Relaxed structures from a DFT study of these cases:
- an O vacancy with added 2 H near the interface of amorphous SiO2 on amorphous InGaZnO4 (model 2)
- an O vacancy near the interface of amorphous SiO2 on amorphous InGaZnO4 (model 2)

They can include metastable forms and reference structures, such as a clean host or a free molecule. Learned potentials proposed many of the starting structures, and made any amorphous part.

A periodic cell (Ga20H2In20O149Si35Zn20, charge +2), relaxed in r2SCAN:
246
Lattice="11 0 0 0 11 0 0 0 26.7144" pbc="T T T"
Zn 9.08 1.132 0.239
H 5.729 6.321 0.209
O 3.601 9.04 0.164
O 7.018 1.386 0.262
O 7.235 3.9 0.546
Zn 10.851 3.499 0.6
O 6.475 6.808 0.609
O 9.927 10.534 0.967
O 6.943 9.365 1.055
Ga 2.713 10.562 1.134
Zn 2.67 7.569 1.238
O 9.548 2.458 1.727
Zn 2.471 2.557 1.748
O 3.981 6.238 1.665
Zn 6.142 0.624 1.783
O 1.535 9.224 1.779
H 6.498 9.272 1.921
O 4.359 10.976 1.879
O 1.088 4.034 2.033
O 9.046 5.577 1.989
O 1.738 0.868 2.156
Zn 10.68 0.825 2.393
Zn 10.526 6.906 2.478
In 9.109 9.123 2.46
In 7.895 3.412 2.603
In 5.593 6.656 2.798
O 3.667 3.386 2.925
O 1.412 6.855 2.855
In 2.756 5.231 3.153
O 6.582 1.907 3.306
O 7.343 7.596 3.442
O 8.942 10.9 3.51
O 6.7 5 3.632
Ga 1.618 8.583 3.628
Ga 4.513 10.185 3.582
O 6.355 10.214 3.599
O 3.53 8.648 3.669
In 0.061 3.671 3.807
Ga 8.407 5.972 3.841
Zn 4.779 2.377 4.1
O 0.173 1.679 4.166
Zn 1.926 0.863 4.327
O 9.105 4.081 4.306
Ga 7.375 0.606 4.522
O 4.328 6.17 4.471
O 9.978 6.716 4.47
O 3.867 0.604 4.551
O 0.937 10.035 4.585
Zn 10.121 0.188 5.112
O 1.532 4.667 5.052
Zn 6.886 8.635 5.102
Ga 5.678 5.083 5.373
Ga 3.657 7.687 5.49
O 1.74 7.77 5.507
O 8.657 1.398 5.654
O 4.533 3.593 5.654
O 5.018 9.012 5.849
O 8.28 9.582 6.029
O 6.582 6.699 6.095
O 6.213 0.927 6.185
O 2.285 1.829 6.23
Ga 2.711 3.639 6.158
In 0.182 6.359 6.183
In 9.037 3.291 6.443
O 7.022 4.196 6.388
Ga 1.069 9.497 6.451
In 4.34 0.038 6.56
O 10.978 10.998 6.885
O 9.49 5.322 7.054
O 3.95 6.705 7.055
O 2.698 9.841 7.23
Zn 7.918 0.439 7.333
Zn 6.155 2.672 7.296
Ga 7.695 5.799 7.307
Ga 0.859 1.509 7.423
O 10.898 3.073 7.424
O 10.835 8.337 7.404
Zn 5.562 7.756 7.482
Ga 9.005 8.851 7.541
O 2.757 4.144 7.911
O 8.032 2.298 8.135
O 1.026 6.108 8.193
O 8.153 7.41 8.301
Ga 2.938 5.995 8.393
O 4.401 0.638 8.573
O 8.372 10.136 8.747
Zn 0.129 4.448 8.813
Zn 3.33 2.527 8.865
O 5.374 3.071 8.999
O 7.166 5.244 9.041
O 5.407 8.819 8.984
O 1.667 1.435 9.068
Ga 0.627 7.842 9.227
In 3.494 9.725 9.186
O 2.543 7.746 9.536
Ga 8.587 2.706 9.833
O 4.162 5.778 9.803
Ga 8.684 6.178 9.795
Ga 5.637 4.654 9.918
O 0.496 9.603 10.001
Zn 9.796 10.568 10.035
O 9.96 1.508 10.112
O 9.468 4.394 10.15
O 10.272 7.11 10.2
In 6.967 8.939 10.325
In 5.246 1.356 10.451
Ga 0.687 1.97 10.511
O 3.649 2.646 10.835
O 1.013 3.821 10.759
O 7.334 2.15 11.097
Ga 3.684 7.081 11.144
O 3.461 10.606 11.057
O 7.842 7.117 11.155
O 6.059 10.634 11.304
O 8.686 9.738 11.506
Ga 2.704 3.924 11.648
O 5.895 4.738 11.739
In 1.538 10.112 11.742
O 5.293 7.89 11.833
Zn 10.531 4.658 11.923
O 0.889 1.104 12.094
O 2.966 5.684 12.227
In 9.625 7.949 12.239
O 2.691 8.268 12.268
In 7.583 0.385 12.469
Zn 6.922 3.395 12.674
O 10.765 6.308 12.802
In 6.669 6.411 12.77
In 4.362 9.653 12.774
Zn 1.445 7.045 13.173
O 0.284 9.062 13.285
O 2.539 3.42 13.407
O 6.154 1.852 13.473
O 8.078 4.751 13.508
O 10.327 3.476 13.596
O 8.994 0.751 13.817
O 8.142 7.586 13.811
O 2.426 10.482 13.791
In 0.917 2.094 13.899
O 5.622 10.488 14.166
In 3.436 5.058 14.268
O 5.249 6.214 14.387
Si 1.118 9.849 14.479
Si 9.164 4.116 14.569
Si 5.601 1.003 14.753
O 0.154 0.071 14.985
Si 9.508 0.002 15.124
O 2.145 6.498 15.06
O 4.134 1.523 15.217
Si 8.148 8.12 15.341
O 8.923 9.523 15.294
O 8.283 3.047 15.413
O 4.005 8.231 15.594
O 1.622 2.469 15.734
O 9.845 5.037 15.737
Si 5.277 7.227 15.692
O 1.412 8.906 15.747
O 6.584 8.132 15.786
O 6.588 1.173 16.04
Si 2.501 7.758 16.04
Si 3.147 2.394 16.138
O 3.858 3.969 16.156
O 9.181 0.807 16.475
Si 7.979 1.879 16.484
O 8.883 7.272 16.483
O 5.066 6.211 16.937
Si 9.387 5.862 17.063
Si 4.64 4.733 17.421
O 2.532 7.488 17.617
O 3.158 1.911 17.666
O 5.912 3.881 17.845
O 8.202 5.105 17.865
O 7.989 2.449 17.995
O 10.529 6.176 18.168
O 0.726 0.767 18.44
Si 7.398 3.858 18.491
O 3.647 4.814 18.665
Si 2.012 1.751 18.787
O 1.405 3.179 19.241
Si 2.567 7.9 19.181
O 9.855 9.758 19.324
O 2.969 9.444 19.427
Si 10.85 0.037 19.605
Si 10.848 6.534 19.721
O 1.127 7.511 19.781
O 2.884 1.069 19.977
O 3.651 7.039 20
O 7.377 3.915 20.104
Si 3.796 5.448 20.155
O 9.92 1.107 20.419
O 0.114 5.126 20.505
O 9.698 7.401 20.494
Si 2.562 10.582 20.513
Si 1.262 3.983 20.636
Si 9.307 8.963 20.671
O 0.965 10.493 20.665
O 5.241 5.234 20.784
O 2.645 4.739 21.033
O 7.723 9.013 21.079
Si 6.524 4.476 21.357
O 0.997 2.847 21.764
Si 9.429 0.559 21.869
O 9.847 9.943 21.918
O 3.235 10.427 21.949
O 7.811 0.507 22.039
O 7.39 5.523 22.221
O 5.997 3.269 22.293
Si 7.277 9.98 22.329
O 5.689 9.856 22.43
O 10.099 1.487 23.009
Si 4.407 10.627 23.009
Si 0.521 2.252 23.168
O 4.84 1.145 23.322
O 9.627 4.938 23.446
Si 8.285 5.857 23.506
O 8.903 7.361 23.48
Si 5.366 2.629 23.607
O 7.857 9.662 23.839
O 1.475 1.228 24.019
O 4.053 3.433 24.193
O 0.559 3.481 24.217
O 0.994 6.022 24.261
O 3.881 9.975 24.392
Si 10.851 4.886 24.473
Si 8.937 8.635 24.46
O 6.506 2.695 24.788
O 3.314 7.378 24.814
O 7.496 5.626 24.892
O 10.365 9.183 24.871
Si 2.113 6.422 25.361
O 5.671 8.441 25.441
Si 4.051 8.725 25.369
Si 1.312 1.319 25.637
Si 3.527 3.574 25.709
O 2.822 5.022 25.918
O 10.32 4.894 26.036
O 8.275 8.127 25.951
O 10.877 1.813 26.209
O 2.437 2.43 26.243
O 1.712 10.869 26.255
Si 6.386 2.802 26.396
O 1.334 7.244 26.533
Si 6.789 8.275 26.536
O 4.805 3.192 26.684
In 8.422 5.555 26.695
In 0.3 9.234 26.663

A periodic cell (Ga20H2In20O149Si35Zn20, charge +2), relaxed in r2SCAN:
246
Lattice="11 0 0 0 11 0 0 0 26.7144" pbc="T T T"
O 4.806 3.228 0.015
H 5.743 6.397 0.13
O 3.606 9.098 0.173
Zn 9.093 1.207 0.254
O 7.052 1.428 0.345
O 7.252 3.94 0.542
Zn 10.837 3.568 0.582
O 6.46 6.864 0.597
O 6.995 9.448 1.009
O 9.909 10.594 0.958
Zn 2.68 7.638 1.229
Ga 2.711 10.599 1.16
Zn 6.247 0.21 1.618
Zn 2.469 2.572 1.748
O 3.925 6.288 1.69
O 9.587 2.532 1.788
O 1.552 9.237 1.801
O 4.355 0.038 1.902
O 9.095 5.673 1.942
O 1.103 4.072 1.995
Zn 10.511 7.09 2.15
O 1.725 0.888 2.195
In 8.828 9.178 2.292
Zn 10.643 0.792 2.438
In 7.855 3.404 2.589
In 5.582 6.734 2.752
O 1.272 6.87 2.906
O 3.588 3.417 2.991
In 2.706 5.285 3.151
O 6.572 1.934 3.319
O 7.357 7.614 3.404
O 8.903 10.917 3.466
O 6.7 5.036 3.564
Ga 1.606 8.58 3.645
Ga 4.524 10.223 3.577
In 0.054 3.611 3.72
Ga 8.412 6.005 3.732
O 3.527 8.682 3.715
O 6.356 10.237 3.729
Zn 4.779 2.378 4.047
O 0.132 1.652 4.212
Zn 1.913 0.865 4.35
O 9.153 4.211 4.272
Ga 7.36 0.681 4.495
O 4.341 6.195 4.453
O 3.867 0.614 4.583
O 0.924 10.015 4.61
O 9.8 6.956 4.662
H 9.411 7.82 5.003
Zn 10.075 0.038 5.108
O 1.48 4.679 5.064
Zn 6.892 8.678 5.077
Ga 5.705 5.093 5.316
O 1.755 7.743 5.522
Ga 3.684 7.698 5.5
O 4.562 3.601 5.646
O 8.682 1.356 5.674
O 8.649 9.164 5.766
O 5.069 8.998 5.902
Ga 2.728 3.642 6.127
O 6.589 6.689 6.086
O 6.255 0.931 6.24
O 2.27 1.847 6.218
In 0.273 6.306 6.239
O 7.068 4.196 6.323
In 9.075 3.301 6.402
Ga 1.094 9.484 6.475
In 4.388 0.02 6.566
O 10.986 10.972 6.895
O 9.534 5.324 7.043
O 3.95 6.709 7.065
O 2.733 9.825 7.223
Zn 6.136 2.732 7.26
Ga 7.726 5.797 7.274
Zn 7.943 0.569 7.396
Ga 0.852 1.5 7.403
O 10.891 3.062 7.446
Zn 5.588 7.724 7.493
O 10.911 8.299 7.451
Ga 9.068 8.807 7.506
O 2.787 4.129 7.887
O 8.042 2.393 8.132
O 1.058 6.067 8.257
O 8.179 7.402 8.299
Ga 2.965 5.965 8.4
O 4.396 0.627 8.582
O 8.415 10.159 8.589
Zn 3.325 2.505 8.846
Zn 0.142 4.414 8.848
O 5.379 3.065 8.988
O 7.172 5.242 9.009
O 5.414 8.803 8.988
O 1.657 1.421 9.056
In 3.501 9.715 9.187
Ga 0.646 7.823 9.255
O 2.558 7.746 9.565
Ga 8.593 2.722 9.84
O 4.18 5.772 9.811
Ga 8.687 6.173 9.783
Ga 5.654 4.645 9.907
O 0.48 9.59 10.012
Zn 9.776 10.543 9.97
O 9.94 1.487 10.104
O 9.466 4.396 10.17
O 10.275 7.097 10.215
In 5.247 1.354 10.443
In 6.889 8.871 10.402
Ga 0.674 1.94 10.501
O 3.644 2.631 10.819
O 1.002 3.794 10.762
O 7.335 2.14 11.09
O 3.449 10.582 11.064
Ga 3.674 7.071 11.151
O 7.837 7.074 11.163
O 6.041 10.631 11.314
O 8.655 9.711 11.437
Ga 2.698 3.903 11.64
O 5.907 4.716 11.73
In 1.526 10.098 11.742
O 5.295 7.881 11.838
Zn 10.528 4.646 11.937
O 0.874 1.088 12.09
O 2.958 5.663 12.221
In 9.623 7.936 12.223
O 2.689 8.248 12.298
In 7.592 0.378 12.439
Zn 6.917 3.373 12.682
O 10.755 6.296 12.817
In 6.674 6.375 12.785
In 4.336 9.646 12.796
Zn 1.435 7.025 13.183
O 0.264 9.058 13.276
O 2.534 3.398 13.398
O 6.156 1.823 13.469
O 8.07 4.731 13.526
O 10.319 3.453 13.6
O 8.987 0.703 13.809
O 8.137 7.584 13.799
O 2.407 10.477 13.794
In 0.915 2.072 13.896
O 5.597 10.465 14.183
In 3.423 5.036 14.266
O 5.237 6.194 14.382
Si 1.101 9.834 14.477
Si 9.161 4.091 14.581
Si 5.592 0.984 14.753
O 0.145 0.055 14.991
O 2.134 6.471 15.065
Si 9.499 10.973 15.127
O 4.129 1.521 15.212
Si 8.138 8.098 15.337
O 8.931 9.489 15.311
O 8.278 3.018 15.415
O 3.99 8.214 15.579
O 1.616 2.46 15.729
Si 5.264 7.213 15.684
O 1.395 8.879 15.735
O 9.846 5.005 15.752
O 6.569 8.12 15.767
O 6.577 1.149 16.041
Si 2.49 7.738 16.036
Si 3.14 2.384 16.137
O 3.848 3.96 16.155
O 9.168 0.779 16.474
Si 7.967 1.852 16.487
O 8.847 7.226 16.476
O 5.057 6.202 16.932
Si 9.382 5.836 17.074
Si 4.638 4.722 17.416
O 2.527 7.48 17.614
O 3.148 1.903 17.665
O 5.916 3.869 17.817
O 8.218 5.068 17.893
O 7.977 2.415 17.998
O 10.525 6.186 18.166
O 0.717 0.768 18.448
Si 7.39 3.825 18.493
O 3.656 4.797 18.668
Si 2.006 1.748 18.792
O 1.403 3.176 19.248
Si 2.571 7.893 19.179
O 9.845 9.766 19.338
O 2.972 9.438 19.42
Si 10.848 0.037 19.619
Si 10.845 6.536 19.723
O 1.133 7.502 19.783
O 2.882 1.063 19.977
O 3.662 7.031 19.987
O 7.342 3.86 20.103
Si 3.797 5.441 20.156
O 9.929 1.111 20.443
O 0.104 5.123 20.5
O 9.702 7.408 20.498
Si 2.565 10.574 20.51
Si 1.255 3.985 20.64
Si 9.309 8.968 20.688
O 0.97 10.481 20.664
O 5.232 5.215 20.797
O 2.635 4.749 21.031
O 7.726 9.018 21.103
Si 6.526 4.465 21.359
O 0.997 2.856 21.776
Si 9.44 0.561 21.894
O 9.857 9.945 21.933
O 3.246 10.418 21.941
O 7.823 0.508 22.072
O 7.43 5.532 22.151
O 6.023 3.293 22.349
Si 7.286 9.981 22.358
O 5.697 9.869 22.459
O 10.11 1.496 23.03
Si 4.404 10.64 23.014
Si 0.526 2.272 23.187
O 4.82 1.166 23.307
O 9.655 4.945 23.406
Si 8.299 5.848 23.46
O 8.918 7.353 23.454
Si 5.367 2.633 23.641
O 7.87 9.647 23.862
O 1.478 1.252 24.045
O 4.06 3.446 24.228
O 0.572 3.509 24.228
O 1.002 6.052 24.276
O 3.865 9.998 24.395
Si 10.854 4.916 24.462
Si 8.947 8.604 24.463
O 6.487 2.65 24.839
O 7.484 5.576 24.82
O 3.314 7.404 24.861
O 10.369 9.158 24.889
Si 2.11 6.442 25.391
O 5.679 8.487 25.446
Si 4.064 8.761 25.383
Si 1.307 1.35 25.662
Si 3.535 3.597 25.741
O 2.82 5.04 25.941
O 8.272 8.033 25.922
O 10.29 4.942 26.015
O 10.874 1.87 26.221
O 2.446 2.446 26.271
O 1.686 10.9 26.291
Si 6.384 2.811 26.446
In 8.379 5.628 26.644
O 1.319 7.25 26.571
Si 6.812 8.376 26.553
In 0.269 9.269 26.696

A periodic cell (Ga20H2In20O149Si35Zn20, charge +4), relaxed in HSE06:
246
Lattice="11 0 0 0 11 0 0 0 26.7144" pbc="T T T"
O 4.758 3.252 0.013
Zn 8.916 1.114 0.218
O 6.922 1.494 0.17
O 3.368 9.077 0.166
Zn 10.563 3.355 0.521
O 9.235 10.195 0.549
O 7.294 3.989 0.564
O 6.788 6.914 0.727
Zn 5.736 0.224 0.844
O 6.595 9.471 0.887
Zn 0.417 6.059 1.324
Zn 3.004 7.671 1.446
Ga 2.582 10.499 1.44
O 9.546 6.545 1.5
O 9.337 2.337 1.749
Zn 2.238 2.593 1.664
O 4.168 6.217 1.711
O 0.83 4.123 1.805
O 4.253 0.223 1.9
O 0.501 9.139 1.909
O 1.539 0.874 2.261
H 10.807 9.73 2.293
In 8.055 9.568 2.441
In 5.927 6.619 2.593
Zn 10.568 1.131 2.72
In 7.812 3.496 2.658
O 1.643 6.783 2.718
O 2.986 9.207 2.88
O 3.205 3.359 3.077
O 9.606 10.549 3.245
In 3.061 5.364 3.286
Ga 9.239 6.574 3.344
O 7.661 7.701 3.417
O 6.492 2.148 3.48
O 6.556 4.927 3.509
O 9.331 4.704 3.603
Ga 4.518 10.189 3.592
Ga 1.192 8.374 3.715
O 6.528 10.402 3.673
In 0.244 3.946 3.825
Zn 4.644 2.467 3.914
Zn 1.835 0.864 4.328
O 0.195 2.017 4.383
O 10.55 7.347 4.379
O 3.843 0.665 4.529
O 4.505 6.337 4.453
Ga 7.021 0.901 4.694
O 0.931 10.036 4.681
O 1.648 4.824 5.149
O 4.904 9.037 5.112
Ga 5.837 5.098 5.24
Zn 6.875 8.553 5.247
Zn 9.941 10.788 5.184
O 8.647 1.326 5.459
O 1.956 7.799 5.464
O 4.576 3.704 5.59
Ga 3.799 7.66 5.622
O 8.384 9.56 6.046
O 6.631 6.703 6.102
Ga 2.812 3.74 6.214
In 0.353 6.448 6.193
O 7.208 4.134 6.262
O 6.15 0.967 6.365
O 2.408 1.901 6.38
In 9.187 3.093 6.444
O 9.651 5.194 6.431
Ga 1.211 9.587 6.49
In 4.101 0.459 6.607
O 0.035 0.048 6.907
Ga 7.964 5.763 7.008
O 4.03 6.763 7.178
O 2.874 9.866 7.219
Zn 6.259 2.799 7.337
Zn 7.832 0.324 7.411
O 0.037 8.4 7.417
Ga 0.894 1.533 7.495
Ga 9.183 8.84 7.548
O 10.928 3.074 7.55
O 2.83 4.213 7.976
O 8.665 7.167 8.049
O 8.099 2.213 8.105
Zn 5.739 7.061 8.072
O 1.028 6.114 8.233
Ga 2.934 6.064 8.472
O 4.44 0.687 8.655
O 6.978 5.576 8.806
O 8.436 10.025 8.753
Zn 0.235 4.442 8.926
O 5.597 8.753 8.913
Zn 3.344 2.59 8.954
O 5.465 3.132 9.023
O 1.702 1.482 9.131
In 3.719 9.678 9.17
Ga 0.667 7.893 9.291
O 2.572 7.774 9.553
Ga 8.727 6.23 9.727
Ga 8.619 2.666 9.831
O 4.275 5.906 9.802
Ga 5.699 4.712 9.92
O 9.389 4.427 9.997
O 9.978 1.49 10.146
O 0.471 9.622 10.067
Zn 9.76 10.55 10.126
O 10.316 7.131 10.247
In 5.321 1.438 10.483
In 6.922 8.957 10.476
Ga 0.692 1.938 10.574
O 0.988 3.808 10.813
O 3.733 2.724 10.874
O 3.495 10.493 11.05
O 7.369 2.156 11.103
O 7.851 7.109 11.093
Ga 3.723 7.079 11.235
O 6.066 10.7 11.295
O 8.645 9.726 11.571
Ga 2.694 3.899 11.724
O 6.046 4.77 11.696
In 1.582 10.096 11.746
O 5.338 7.929 11.872
Zn 10.561 4.652 12.024
O 0.952 1.095 12.141
O 3.044 5.641 12.246
In 9.653 7.95 12.244
O 2.717 8.229 12.33
In 7.519 0.356 12.58
Zn 6.982 3.4 12.697
O 10.789 6.323 12.818
In 6.727 6.409 12.795
In 4.333 9.646 12.847
Zn 1.439 7.073 13.283
O 0.323 9.053 13.286
O 6.144 1.895 13.497
O 2.504 3.436 13.467
O 8.127 4.739 13.547
O 10.338 3.437 13.624
O 8.989 0.688 13.848
O 8.178 7.58 13.799
O 2.451 10.469 13.796
In 0.925 2.07 13.962
O 5.674 10.529 14.117
In 3.442 5.055 14.327
O 5.266 6.206 14.37
Si 1.141 9.843 14.488
Si 9.186 4.077 14.617
Si 5.607 1.024 14.773
O 0.169 0.058 14.982
O 2.177 6.503 15.113
Si 9.524 10.955 15.154
O 4.139 1.497 15.252
O 8.991 9.458 15.32
O 8.303 2.994 15.425
Si 8.182 8.076 15.351
O 4.04 8.23 15.579
Si 5.302 7.212 15.684
O 1.447 8.904 15.747
O 1.647 2.429 15.778
O 9.88 4.974 15.782
O 6.61 8.114 15.754
O 6.602 1.143 16.044
Si 2.546 7.778 16.079
Si 3.167 2.379 16.185
O 3.879 3.95 16.163
O 9.185 0.755 16.498
Si 7.992 1.835 16.505
O 8.872 7.186 16.477
O 5.074 6.194 16.914
Si 9.405 5.805 17.101
Si 4.649 4.727 17.434
O 3.192 1.94 17.719
O 2.593 7.564 17.654
O 5.919 3.88 17.855
O 8.236 5.042 17.91
O 7.977 2.401 18.005
O 10.551 6.148 18.181
O 0.783 0.754 18.433
Si 7.398 3.808 18.512
O 3.626 4.834 18.647
Si 2.039 1.75 18.83
Si 2.583 7.92 19.235
O 1.394 3.149 19.312
O 9.881 9.771 19.259
O 3.007 9.443 19.542
Si 10.876 0.036 19.577
Si 10.857 6.534 19.73
O 1.125 7.523 19.776
O 2.904 1.069 20.02
O 3.637 7.025 20.044
O 7.356 3.814 20.12
Si 3.787 5.436 20.15
O 9.945 1.123 20.366
O 9.682 7.416 20.443
O 0.138 5.142 20.54
Si 9.279 8.977 20.577
Si 2.556 10.601 20.58
Si 1.265 3.979 20.689
O 5.253 5.217 20.712
O 0.958 10.503 20.674
O 7.678 9.062 20.924
O 2.666 4.713 21.051
Si 6.485 4.426 21.33
Si 9.404 0.564 21.786
O 9.791 9.945 21.84
O 7.782 0.552 21.895
O 1.005 2.881 21.867
O 3.157 10.52 22.061
O 7.367 5.466 22.17
Si 7.221 10.035 22.159
O 5.873 3.27 22.281
O 5.632 9.927 22.31
O 10.073 1.437 22.974
Si 4.403 10.656 23.041
Si 0.475 2.203 23.211
O 9.591 4.934 23.424
Si 8.246 5.855 23.437
O 8.836 7.367 23.352
O 4.891 1.135 23.461
Si 5.309 2.669 23.634
O 7.799 9.709 23.666
O 1.392 1.167 24.115
O 3.945 3.388 24.23
O 0.428 3.391 24.314
O 0.912 5.962 24.319
Si 8.831 8.657 24.293
O 3.922 9.979 24.439
Si 10.764 4.829 24.485
O 6.448 2.903 24.791
O 7.476 5.679 24.825
O 3.095 7.435 24.796
O 10.286 9.134 24.77
Si 2.045 6.371 25.383
Si 3.92 8.703 25.39
O 5.462 8.234 25.513
Si 1.231 1.245 25.722
Si 3.469 3.557 25.747
O 8.118 8.29 25.778
O 2.755 5 25.962
O 10.223 4.873 26.05
O 10.762 1.671 26.277
O 2.365 2.392 26.308
Si 6.356 2.971 26.396
Si 6.672 8.235 26.528
In 0.226 9.135 26.519
O 1.566 10.818 26.454
In 8.351 5.753 26.626
O 1.29 7.16 26.63
H 8.729 9.691 26.601

A periodic cell (Ga20H2In20O149Si35Zn20, charge +4), relaxed in HSE06:
246
Lattice="11 0 0 0 11 0 0 0 26.7144" pbc="T T T"
O 4.665 3.096 0.006
In 0.116 9.162 0.023
O 3.525 9.066 0.138
O 6.851 1.327 0.185
Zn 8.91 0.905 0.273
Zn 10.579 3.251 0.492
O 7.171 3.836 0.609
O 6.77 6.847 0.679
Zn 5.624 0.035 0.762
O 6.644 9.413 0.839
O 9.518 10.116 0.899
Ga 2.465 10.552 1.169
Zn 2.773 7.626 1.29
Zn 0.271 5.98 1.513
O 9.351 2.27 1.675
Zn 2.249 2.588 1.701
O 9.34 5.993 1.74
O 4.013 6.252 1.698
O 4.125 0.049 1.847
O 0.806 4.058 1.831
O 1.378 9.135 1.775
O 1.469 0.884 2.046
In 8.097 9.529 2.415
In 5.804 6.684 2.531
Zn 10.543 0.905 2.626
In 7.876 3.37 2.675
O 1.481 6.763 2.87
O 3.283 3.362 3.06
In 3.007 5.373 3.34
O 7.533 7.737 3.348
O 8.941 0.038 3.493
O 6.53 2.114 3.525
O 6.93 5.171 3.499
Ga 8.731 6.133 3.53
Ga 4.561 10.273 3.521
Ga 1.571 8.517 3.664
O 3.502 8.768 3.659
O 6.414 10.276 3.715
In 0.295 3.733 3.853
Zn 4.681 2.445 4.043
O 9.326 4.307 4.034
O 0.222 1.782 4.282
O 4.595 6.363 4.38
Zn 1.909 0.87 4.511
O 3.888 0.625 4.568
Ga 7.301 0.808 4.583
O 9.987 7.097 4.584
O 0.917 10.013 4.596
H 9.541 7.901 4.953
O 1.619 4.79 5.126
Zn 6.961 8.626 5.181
Zn 10.014 10.932 5.219
Ga 5.88 5.189 5.26
O 4.585 3.802 5.513
O 1.833 7.77 5.48
Ga 3.772 7.79 5.46
O 8.725 1.403 5.69
O 8.728 9.24 5.775
O 5.134 9.058 5.88
O 6.675 6.754 6.117
Ga 2.837 3.73 6.204
O 6.292 0.977 6.282
O 2.382 1.928 6.269
O 7.163 4.225 6.274
In 0.341 6.39 6.278
In 9.172 3.308 6.44
Ga 1.179 9.528 6.481
In 4.441 0.057 6.59
O 9.599 5.342 6.841
O 0.114 0.041 6.869
O 3.966 6.751 7.007
O 2.818 9.846 7.223
Zn 6.261 2.815 7.309
Ga 7.841 5.833 7.253
Ga 0.937 1.563 7.441
O 0.006 8.35 7.441
Zn 7.998 0.621 7.452
O 10.982 3.122 7.465
Zn 5.587 7.711 7.537
Ga 9.159 8.842 7.524
O 2.876 4.201 7.948
O 8.122 2.448 8.155
O 1.098 6.1 8.268
O 8.347 7.384 8.259
Ga 3.021 6.062 8.418
O 4.457 0.651 8.604
O 8.523 10.199 8.564
Zn 3.383 2.551 8.904
Zn 0.279 4.423 8.932
O 5.436 3.122 8.991
O 7.241 5.288 8.97
O 5.487 8.834 8.997
O 1.718 1.474 9.088
In 3.576 9.743 9.217
Ga 0.689 7.867 9.298
O 2.599 7.777 9.554
O 4.29 5.883 9.785
Ga 8.74 6.205 9.808
Ga 8.661 2.745 9.887
Ga 5.724 4.712 9.899
O 0.5 9.619 10.041
Zn 9.774 10.55 10.047
O 9.995 1.5 10.111
O 9.523 4.424 10.173
O 10.317 7.135 10.242
In 5.34 1.409 10.443
Ga 0.72 1.927 10.545
In 6.845 8.859 10.525
O 1.053 3.781 10.797
O 3.739 2.658 10.856
O 7.386 2.145 11.103
O 3.45 10.543 11.092
Ga 3.716 7.069 11.196
O 7.854 7.073 11.18
O 6.052 10.673 11.305
O 8.636 9.702 11.471
Ga 2.744 3.878 11.694
O 5.992 4.745 11.71
In 1.539 10.088 11.774
O 5.32 7.905 11.887
Zn 10.562 4.64 11.986
O 0.917 1.087 12.131
O 3.04 5.636 12.228
In 9.631 7.941 12.261
O 2.702 8.223 12.312
In 7.558 0.359 12.505
Zn 6.935 3.377 12.696
O 10.775 6.308 12.819
In 6.709 6.364 12.832
In 4.307 9.645 12.843
Zn 1.436 7.047 13.242
O 0.287 9.049 13.295
O 2.528 3.419 13.445
O 6.168 1.836 13.488
O 10.32 3.428 13.617
O 8.076 4.71 13.581
O 8.151 7.579 13.824
O 2.42 10.449 13.819
O 8.961 0.614 13.859
In 0.923 2.077 13.937
O 5.621 10.48 14.149
In 3.43 5.053 14.301
O 5.243 6.208 14.396
Si 1.109 9.827 14.506
Si 9.168 4.052 14.615
Si 5.6 0.983 14.759
O 0.15 0.046 15.007
O 2.154 6.483 15.099
O 4.139 1.507 15.22
Si 9.51 10.915 15.173
O 8.311 2.96 15.443
Si 8.145 8.063 15.375
O 9.009 9.41 15.382
O 3.999 8.222 15.608
Si 5.272 7.221 15.702
O 1.639 2.434 15.758
O 9.861 4.958 15.78
O 6.571 8.137 15.77
O 1.401 8.876 15.762
O 6.58 1.114 16.044
Si 2.504 7.749 16.075
Si 3.164 2.377 16.151
O 3.872 3.95 16.154
O 9.161 0.716 16.516
Si 7.97 1.797 16.505
O 8.774 7.132 16.507
O 5.059 6.201 16.938
Si 9.385 5.776 17.099
Si 4.646 4.721 17.419
O 3.18 1.911 17.683
O 2.539 7.513 17.654
O 5.926 3.883 17.829
O 7.941 2.349 18.015
O 8.282 4.981 17.971
O 10.549 6.179 18.147
O 0.75 0.735 18.393
Si 7.386 3.765 18.514
O 3.63 4.794 18.645
Si 2.013 1.734 18.774
O 1.363 3.136 19.245
Si 2.561 7.885 19.224
O 9.848 9.745 19.242
Si 10.839 0.021 19.529
O 2.972 9.416 19.523
Si 10.836 6.521 19.702
O 1.113 7.495 19.806
O 2.857 1.052 19.982
O 3.629 6.997 20.03
O 7.298 3.753 20.124
Si 3.756 5.404 20.142
O 9.887 1.091 20.317
O 9.667 7.397 20.442
O 0.077 5.112 20.489
Si 2.509 10.585 20.539
Si 1.214 3.962 20.62
Si 9.257 8.951 20.554
O 0.909 10.49 20.641
O 5.19 5.155 20.77
O 7.656 9.03 20.889
O 2.6 4.701 21.016
Si 6.438 4.356 21.339
Si 9.343 0.554 21.737
O 0.928 2.855 21.78
O 9.756 9.926 21.848
O 7.726 0.516 21.854
O 3.086 10.504 22.031
Si 7.151 10.005 22.093
O 7.326 5.403 22.17
O 5.565 9.906 22.204
O 5.866 3.186 22.301
O 9.992 1.442 22.921
Si 4.348 10.596 22.993
Si 0.41 2.197 23.129
O 8.792 7.32 23.314
O 9.569 4.898 23.401
Si 8.212 5.788 23.427
O 4.832 1.059 23.477
Si 5.273 2.593 23.644
O 7.693 9.66 23.626
H 10.762 9.416 23.899
O 1.315 1.119 23.985
O 3.917 3.346 24.212
O 0.419 3.364 24.256
O 0.853 5.942 24.346
Si 8.68 8.589 24.255
O 3.9 9.826 24.345
Si 10.723 4.781 24.483
O 10.23 9.147 24.666
O 6.398 2.791 24.821
O 7.46 5.628 24.823
O 3.082 7.328 24.91
Si 1.976 6.29 25.443
O 5.55 8.184 25.427
Si 3.984 8.608 25.367
Si 1.15 1.199 25.596
Si 3.401 3.462 25.722
O 8.202 8.22 25.769
O 10.166 4.78 26.036
O 2.675 4.899 25.979
O 10.682 1.583 26.16
O 2.287 2.3 26.218
O 1.509 10.717 26.207
Si 6.274 2.802 26.429
Si 6.734 8.18 26.491
In 8.252 5.532 26.666
O 1.158 7.065 26.684
